Relaxed structures from a DFT study of gaseous TaMeCl2; name: dichloro(methyl)tantalum

They can include metastable forms and fragments. An ion may have rearranged or come apart. Learned potentials proposed many of the starting structures.

The neutral form of TaMeCl2 (1 C, 2 Cl, 3 H and 1 Ta atoms, triplet), relaxed in ωB97X-D3(BJ):
7
pbc="F F F"
Ta -0.092 0.113 1.16
C 0.079 -0.098 -0.964
H -0.805 0.389 -1.398
H 0.964 0.398 -1.379
H 0.075 -1.142 -1.297
Cl -1.965 1.26 1.81
Cl 1.744 -0.919 2.069

The cation of TaMeCl2 (1 C, 2 Cl, 3 H and 1 Ta atoms, charge +1, doublet), relaxed in ωB97X-D3(BJ):
7
pbc="F F F"
Ta -0.219 -0.329 1.009
C 0.125 0.071 -0.976
H -0.503 0.85 -1.418
H 1.173 0.216 -1.254
H -0.207 -0.912 -1.389
Cl -1.991 0.704 1.83
Cl 1.623 -0.601 2.198

The anion of TaMeCl2 (1 C, 2 Cl, 3 H and 1 Ta atoms, charge -1, doublet), relaxed in ωB97X-D3(BJ):
7
pbc="F F F"
Ta -0.262 0.219 1.147
C 0.095 -0.11 -0.959
H -0.686 0.321 -1.596
H 1.059 0.344 -1.239
H 0.143 -1.192 -1.155
Cl -2.088 1.349 2.064
Cl 1.74 -0.931 1.738
